Relaxed structures: Cmcm NiB(111) on P63/mmc Ta2AlC(0001)

6 cells of NiB(111) on 11 of Ta2AlC(0001), with [10-1] along [5-4-10]; the film is strained by −0.4% and −4.8% in the plane and +3.1% along its normal. The learned potential PET-MAD placed the film on the substrate, for up to three pairs of terminations. DFT then relaxed up to 6 Å on each side of the interface, with the rest of the substrate held and the rest of the film rigid, and the same atoms of each slab alone.

The interface (22 Al, 72 B, 22 C, 72 Ni and 44 Ta atoms), relaxed in r2SCAN+rVV10:
232
Lattice="-1.5339 7.9705 0 -10.7375 -2.6568 0 0 0 38.4" pbc="T T F"
Al -10.737 -0.891 6.932
Al -7.669 -0.891 6.932
Al -4.601 -0.891 6.932
Al -9.203 1.766 6.932
Al -6.135 1.766 6.932
Al -3.067 1.766 6.932
Al -10.737 4.423 6.932
Al -7.669 4.423 6.932
Al -4.601 4.423 6.932
Al -1.534 4.423 6.932
Al -3.067 7.08 6.932
Ta -9.205 -1.77 9.158
Ta -10.739 0.887 9.158
Ta -7.671 0.887 9.158
Ta -4.603 0.887 9.158
Ta -1.535 0.887 9.158
Ta -9.205 3.543 9.158
Ta -6.137 3.543 9.158
Ta -3.069 3.543 9.158
Ta -7.671 6.2 9.158
Ta -4.603 6.2 9.158
Ta -1.535 6.2 9.158
C -9.203 0 10.41
C -6.135 0 10.41
C -3.067 0 10.41
C 0.001 0 10.41
C -10.737 2.657 10.41
C -7.669 2.657 10.41
C -4.601 2.657 10.41
C -1.533 2.657 10.41
C -9.203 5.314 10.41
C -6.135 5.314 10.41
C -3.067 5.314 10.41
Ta -10.738 -0.886 11.678
Ta -7.67 -0.886 11.678
Ta -4.602 -0.886 11.678
Ta -9.204 1.771 11.678
Ta -6.136 1.771 11.678
Ta -3.068 1.771 11.678
Ta -10.737 4.428 11.678
Ta -7.67 4.428 11.678
Ta -4.602 4.428 11.678
Ta -1.534 4.428 11.678
Ta -3.068 7.085 11.678
Al -9.203 -1.771 13.897
Al -10.737 0.886 13.897
Al -7.67 0.886 13.897
Al -4.602 0.886 13.897
Al -1.534 0.886 13.897
Al -9.203 3.542 13.897
Al -6.136 3.542 13.897
Al -3.068 3.542 13.897
Al -7.67 6.199 13.897
Al -4.602 6.199 13.897
Al -1.534 6.199 13.897
Ta -10.733 -0.884 16.096
Ta -7.664 -0.881 16.147
Ta -9.18 1.767 16.101
Ta -6.142 1.766 16.143
Ta -3.083 1.775 16.12
Ta -10.717 4.438 16.073
Ta -1.554 4.421 16.098
Ta -7.652 4.451 16.142
Ta -3.079 7.064 16.114
Ta -4.61 -0.886 16.167
Ta -4.601 4.42 16.155
C -10.74 2.651 17.273
C -12.251 5.308 17.286
C -9.19 -0.016 17.366
C -6.151 -0.004 17.422
C -3.084 -0.001 17.395
C -7.682 2.671 17.386
C -4.586 2.669 17.41
C -1.531 2.655 17.359
C -6.119 5.335 17.44
C -3.034 5.296 17.423
C -9.207 5.364 17.386
Ta -1.52 0.853 18.547
Ta -10.719 0.923 18.557
Ta -9.249 3.603 18.561
Ta -4.542 6.162 18.647
Ta -1.431 6.235 18.613
Ta -9.272 -1.779 18.684
Ta -7.678 0.894 18.667
Ta -4.604 0.92 18.661
Ta -6.117 3.521 18.657
Ta -2.995 3.509 18.744
Ta -7.659 6.194 18.753
B -2.941 1.68 20.235
B -6.603 2.046 20.347
B -10.578 2.564 20.327
B -1.222 4.199 20.329
B -0.132 0.017 20.373
B -4.703 4.453 20.368
B -8.487 4.804 20.427
Ni -7.932 -1.09 20.778
B -3.95 0.452 20.816
Ni -1.05 2.088 20.764
B -7.77 0.91 20.93
Ni -4.76 2.447 20.881
Ni -8.597 2.768 20.896
Ni -5.704 6.438 20.864
Ni -10.479 4.535 20.992
Ni -1.86 5.984 21.049
Ni -2.07 -0.2 21.092
Ni -5.892 0.205 21.134
Ni -9.712 0.657 21.107
B -9.879 -1.435 21.176
Ni -6.62 4.127 21.229
B -3.823 5.679 21.223
B -7.613 6.067 21.238
Ni -2.877 3.784 21.346
B -10.71 -0.525 22.533
B -6.872 -0.987 22.606
B -11.445 3.434 22.635
B -4.568 6.58 22.609
Ni -0.102 0.052 22.73
B -3.81 2.547 22.689
B -7.63 2.983 22.66
Ni -8.541 4.904 22.733
Ni -0.884 4.083 22.789
Ni -4.711 4.503 22.825
Ni -3.967 0.516 22.856
Ni -7.823 0.977 22.89
Ni -8.809 -1.266 23.174
Ni -6.51 6.253 23.241
Ni -1.888 1.87 23.251
Ni -5.731 2.299 23.289
Ni -9.579 2.745 23.276
B -10.455 4.66 23.327
Ni -2.677 5.847 23.311
B -2.03 -0.187 23.36
B -5.89 0.229 23.375
B -9.75 0.673 23.364
B -2.785 3.759 23.428
B -6.626 4.197 23.39
B -11.322 5.544 24.631
B -2.877 0.668 24.675
B -6.723 1.099 24.695
B -10.567 1.547 24.671
B -3.661 4.645 24.703
B -7.498 5.088 24.673
Ni -6.867 -0.962 24.836
Ni -11.459 3.483 24.848
Ni -4.561 6.58 24.842
Ni -10.681 -0.523 24.85
Ni -3.782 2.578 24.875
Ni -7.625 3.026 24.86
Ni -0.982 -0.06 25.274
Ni -4.817 0.383 25.274
Ni -8.651 0.825 25.274
Ni -1.749 3.925 25.274
Ni -5.584 4.368 25.274
Ni -9.418 4.811 25.274
B -8.777 -1.24 25.448
B -1.874 1.86 25.448
B -5.709 2.303 25.448
B -9.543 2.745 25.448
B -2.641 5.845 25.448
B -6.476 6.288 25.448
B -5.794 -0.781 26.74
B -9.629 -0.338 26.74
B -2.726 2.762 26.74
B -6.561 3.204 26.74
B -10.396 3.647 26.74
B -3.493 6.747 26.74
Ni -9.754 -2.401 26.913
Ni -2.852 0.698 26.913
Ni -6.686 1.141 26.913
Ni -10.521 1.584 26.913
Ni -3.619 4.683 26.913
Ni -7.453 5.126 26.913
Ni -7.721 -1.06 27.332
Ni -0.819 2.04 27.332
Ni -4.654 2.482 27.332
Ni -8.488 2.925 27.332
Ni -1.586 6.025 27.332
Ni -5.42 6.468 27.332
B -0.95 -0.018 27.492
B -4.785 0.424 27.492
B -8.62 0.867 27.492
B -1.717 3.967 27.492
B -5.552 4.41 27.492
B -9.387 4.852 27.492
B -1.817 0.873 28.796
B -5.651 1.316 28.796
B -9.486 1.759 28.796
B -2.584 4.859 28.796
B -6.418 5.301 28.796
B -10.253 5.744 28.796
Ni -5.769 -0.753 28.919
Ni -9.604 -0.31 28.919
Ni -2.701 2.79 28.919
Ni -6.536 3.233 28.919
Ni -10.371 3.675 28.919
Ni -3.468 6.775 28.919
Ni -10.652 -2.517 29.338
Ni -3.749 0.583 29.338
Ni -7.584 1.025 29.338
Ni -11.418 1.468 29.338
Ni -4.516 4.568 29.338
Ni -8.351 5.011 29.338
B -7.718 -1.011 29.575
B -0.816 2.088 29.575
B -4.651 2.531 29.575
B -8.485 2.974 29.575
B -1.583 6.073 29.575
B -5.418 6.516 29.575
B -4.737 -0.573 31.013
B -8.572 -0.13 31.013
Ni -1.789 0.891 31.004
Ni -5.624 1.334 31.004
Ni -9.458 1.777 31.004
B -1.669 2.969 31.013
B -5.504 3.412 31.013
B -9.339 3.855 31.013
Ni -2.556 4.876 31.004
Ni -6.39 5.319 31.004
Ni -10.225 5.762 31.004
B -2.436 6.955 31.013
Ni -6.681 -0.876 31.32
Ni -10.515 -0.434 31.32
Ni -3.613 2.666 31.32
Ni -7.448 3.109 31.32
Ni -11.282 3.552 31.32
Ni -4.38 6.651 31.32
B -10.59 -2.432 31.522
B -3.688 0.668 31.522
B -7.522 1.111 31.522
B -11.357 1.553 31.522
B -4.455 4.653 31.522
B -8.289 5.096 31.522

The strained slab of Cmcm NiB(111) alone (72 B and 72 Ni atoms), relaxed in r2SCAN+rVV10:
144
Lattice="-1.5339 7.9705 0 -10.7375 -2.6568 0 0 0 24" pbc="T T F"
B -0.127 0.041 6.539
B -3.962 0.484 6.539
B -7.797 0.927 6.539
B -0.894 4.026 6.539
B -4.729 4.469 6.539
B -8.564 4.912 6.539
Ni -7.88 -1.076 6.739
Ni -0.977 2.023 6.739
Ni -4.812 2.466 6.739
Ni -8.647 2.909 6.739
Ni -1.744 6.008 6.739
Ni -5.579 6.451 6.739
B -9.815 -1.365 7.069
Ni -2.028 -0.172 7.052
Ni -5.863 0.271 7.052
Ni -9.698 0.714 7.052
B -2.913 1.734 7.069
B -6.747 2.177 7.069
B -10.582 2.62 7.069
Ni -2.795 3.813 7.052
Ni -6.63 4.256 7.052
Ni -10.465 4.699 7.052
B -3.68 5.72 7.069
B -7.514 6.162 7.069
B -6.832 -0.939 8.473
B -10.667 -0.496 8.473
B -3.764 2.604 8.473
B -7.599 3.047 8.473
B -11.434 3.489 8.473
B -4.531 6.589 8.473
Ni -0.091 0.108 8.716
Ni -3.926 0.551 8.716
Ni -7.761 0.994 8.716
Ni -0.858 4.093 8.716
Ni -4.693 4.536 8.716
Ni -8.528 4.979 8.716
Ni -8.778 -1.215 9.158
Ni -1.875 1.885 9.158
Ni -5.71 2.328 9.158
Ni -9.545 2.771 9.158
Ni -2.642 5.87 9.158
Ni -6.477 6.313 9.158
B -2.021 -0.181 9.297
B -5.856 0.261 9.297
B -9.691 0.704 9.297
B -2.788 3.804 9.297
B -6.623 4.247 9.297
B -10.457 4.689 9.297
B -9.78 -2.397 10.586
B -2.877 0.703 10.586
B -6.712 1.145 10.586
B -10.547 1.588 10.586
B -3.644 4.688 10.586
B -7.479 5.131 10.586
Ni -6.844 -0.918 10.757
Ni -10.678 -0.475 10.757
Ni -3.776 2.625 10.757
Ni -7.611 3.067 10.757
Ni -11.445 3.51 10.757
Ni -4.543 6.61 10.757
Ni -0.974 -0.021 11.182
Ni -4.808 0.421 11.182
Ni -8.643 0.864 11.182
Ni -1.741 3.964 11.182
Ni -5.575 4.407 11.182
Ni -9.41 4.85 11.182
B -8.768 -1.201 11.356
B -1.866 1.898 11.356
B -5.701 2.341 11.356
B -9.535 2.784 11.356
B -2.633 5.884 11.356
B -6.468 6.326 11.356
B -5.786 -0.742 12.648
B -9.621 -0.299 12.648
B -2.718 2.8 12.648
B -6.553 3.243 12.648
B -10.388 3.686 12.648
B -3.485 6.786 12.648
Ni -9.746 -2.363 12.821
Ni -2.843 0.737 12.821
Ni -6.678 1.18 12.821
Ni -10.513 1.623 12.821
Ni -3.61 4.722 12.821
Ni -7.445 5.165 12.821
Ni -7.713 -1.021 13.24
Ni -0.811 2.078 13.24
Ni -4.645 2.521 13.24
Ni -8.48 2.964 13.24
Ni -1.578 6.064 13.24
Ni -5.412 6.506 13.24
B -0.942 0.02 13.4
B -4.777 0.463 13.4
B -8.612 0.906 13.4
B -1.709 4.005 13.4
B -5.544 4.448 13.4
B -9.378 4.891 13.4
B -1.809 0.912 14.704
B -5.643 1.355 14.704
B -9.478 1.798 14.704
B -2.576 4.897 14.704
B -6.41 5.34 14.704
B -10.245 5.783 14.704
Ni -5.761 -0.714 14.826
Ni -9.596 -0.271 14.826
Ni -2.693 2.829 14.826
Ni -6.528 3.271 14.826
Ni -10.363 3.714 14.826
Ni -3.46 6.814 14.826
Ni -10.643 -2.478 15.245
Ni -3.741 0.621 15.245
Ni -7.576 1.064 15.245
Ni -11.41 1.507 15.245
Ni -4.508 4.607 15.245
Ni -8.343 5.049 15.245
B -7.71 -0.973 15.483
B -0.808 2.127 15.483
B -4.642 2.57 15.483
B -8.477 3.012 15.483
B -1.575 6.112 15.483
B -5.41 6.555 15.483
B -4.729 -0.534 16.92
B -8.564 -0.092 16.92
Ni -1.781 0.93 16.912
Ni -5.615 1.373 16.912
Ni -9.45 1.815 16.912
B -1.661 3.008 16.92
B -5.496 3.451 16.92
B -9.331 3.894 16.92
Ni -2.548 4.915 16.912
Ni -6.382 5.358 16.912
Ni -10.217 5.801 16.912
B -2.428 6.993 16.92
Ni -6.673 -0.838 17.227
Ni -10.507 -0.395 17.227
Ni -3.605 2.705 17.227
Ni -7.439 3.148 17.227
Ni -11.274 3.59 17.227
Ni -4.372 6.69 17.227
B -10.582 -2.393 17.43
B -3.68 0.706 17.43
B -7.514 1.149 17.43
B -11.349 1.592 17.43
B -4.447 4.692 17.43
B -8.281 5.134 17.43
